Relaxed surfaces of CaSnTe2 (Fd-3m)

Miller indices refer to the conventional cell with roughly a = 12.7 Å. A slab's termination, or an adsorbate's site, needn't be the most stable one. Unless it was free, the lattice is the bulk crystal's, which may come from another functional.

A (100) slab (8 Ca, 8 Sn and 16 Te atoms), relaxed in r2SCAN+rVV10:
32
Lattice="9.0141 0 0 0 9.0141 0 0 0 24.5915" pbc="T T F"
Te 0.058 0 7.486
Te 4.449 0 7.486
Te 0.016 4.507 7.491
Te 4.491 4.507 7.491
Ca 2.254 2.274 7.661
Sn 6.761 2.298 7.673
Ca 2.254 6.74 7.661
Sn 6.761 6.716 7.673
Sn 0.093 0 10.512
Sn 4.415 0 10.512
Ca 0.011 4.507 10.626
Ca 4.496 4.507 10.626
Te 2.254 2.262 10.74
Te 6.761 2.279 10.66
Te 6.761 6.736 10.66
Te 2.254 6.752 10.74
Te 4.515 0 13.851
Te 9.006 0 13.851
Te 4.532 4.507 13.932
Te 8.989 4.507 13.932
Ca 6.761 2.242 13.965
Ca 6.761 6.772 13.965
Sn 2.254 2.161 14.079
Sn 2.254 6.853 14.079
Ca 4.527 0 16.931
Ca 8.994 0 16.931
Sn 4.551 4.507 16.919
Sn 8.97 4.507 16.919
Te 2.254 2.196 17.105
Te 6.761 2.237 17.1
Te 2.254 6.819 17.105
Te 6.761 6.777 17.1

A (210) slab (16 Ca, 16 Sn and 32 Te atoms), relaxed in r2SCAN+rVV10:
64
Lattice="12.7479 0 0 -6.374 14.2526 0 0 0 25.0111" pbc="T T F"
Te -0.028 1.437 7.531
Te 6.625 1.391 7.454
Te -3.126 8.598 7.474
Te 3.07 8.557 7.532
Sn 2.945 1.553 7.714
Ca 9.671 1.513 7.838
Sn 6.41 8.627 7.792
Ca -0.028 8.693 7.755
Sn 6.556 3.971 8.886
Te 3.107 4.23 8.88
Te 6.393 11.327 8.918
Te -0.04 11.473 8.936
Te 9.593 4.316 8.967
Sn 3.11 11.106 8.987
Ca -3.208 11.284 9.011
Ca -0.021 4.114 9.099
Sn 6.529 0.095 10.136
Sn -3.134 7.241 10.158
Te -3.22 14.243 10.244
Te -0.02 7.057 10.31
Ca 3.15 7.136 10.284
Ca 6.366 14.241 10.325
Te 6.325 7.188 10.363
Te 9.594 0.033 10.495
Sn 3.121 2.91 11.699
Te 6.394 2.912 11.715
Sn -0.118 10.084 11.691
Ca 9.571 2.882 11.806
Te -3.185 9.996 11.794
Te 3.197 9.985 11.776
Ca 6.392 9.976 11.779
Te -0.001 2.798 11.87
Te -0.001 12.88 13.141
Te 3.197 5.693 13.235
Ca 6.392 5.702 13.232
Te 9.563 5.682 13.217
Ca -3.177 12.796 13.205
Sn -0.118 5.594 13.32
Sn 3.121 12.768 13.312
Te 6.394 12.766 13.296
Te 3.22 1.393 14.516
Te 6.325 8.489 14.648
Ca 6.366 1.437 14.686
Ca 3.15 8.542 14.727
Te -0.02 8.621 14.701
Te 9.528 1.435 14.767
Sn 0.155 1.331 14.875
Sn -3.134 8.437 14.853
Ca -0.021 11.563 15.912
Ca 9.54 4.394 16
Sn 3.11 4.572 16.024
Te -3.155 11.362 16.044
Te -0.04 4.205 16.076
Te 6.393 4.351 16.093
Te 3.107 11.447 16.131
Sn 6.556 11.707 16.125
Sn 6.41 7.051 17.219
Ca -3.077 14.165 17.173
Ca -0.028 6.985 17.256
Sn 2.945 14.125 17.297
Te -3.126 7.08 17.537
Te 3.07 7.121 17.479
Te -0.028 14.241 17.48
Te 0.251 0.034 17.557

A (110) slab (12 Ca, 12 Sn and 24 Te atoms), relaxed in r2SCAN+rVV10:
48
Lattice="9.0141 0 0 0 12.7479 0 0 0 28.5562" pbc="T T F"
Te 2.254 0.195 7.514
Te 2.254 6.325 7.542
Sn 2.254 9.357 7.79
Ca 2.254 3.26 7.858
Sn 0.209 0.136 9.681
Sn 4.298 0.136 9.681
Te 0.047 9.486 9.73
Te 4.46 9.486 9.73
Te 4.555 3.209 9.815
Te 8.966 3.209 9.815
Ca 0.177 6.354 9.851
Ca 4.33 6.354 9.851
Te 2.254 0.013 11.933
Te 6.761 6.396 11.885
Ca 2.254 3.189 12.013
Sn 2.254 9.484 11.951
Ca 6.761 9.579 12.002
Sn 6.761 3.081 12.055
Te 2.254 6.371 12.148
Te 6.761 12.739 12.055
Te 0.037 3.168 14.278
Te 4.47 3.168 14.278
Sn 4.606 6.399 14.278
Sn 8.916 6.399 14.278
Te 4.544 9.566 14.278
Te 8.977 9.566 14.278
Ca 4.582 12.74 14.278
Ca 8.94 12.74 14.278
Te 2.254 6.371 16.408
Sn 6.761 3.081 16.502
Ca 2.254 3.189 16.543
Te 6.761 12.739 16.502
Te 2.254 0.013 16.623
Sn 2.254 9.484 16.605
Ca 6.761 9.579 16.554
Te 6.761 6.396 16.671
Te 4.555 3.209 18.741
Te 8.966 3.209 18.741
Ca 0.177 6.354 18.705
Ca 4.33 6.354 18.705
Te 0.047 9.486 18.826
Te 4.46 9.486 18.826
Sn 0.209 0.136 18.875
Sn 4.298 0.136 18.875
Ca 2.254 3.26 20.699
Sn 2.254 9.357 20.766
Te 2.254 0.195 21.042
Te 2.254 6.325 21.014
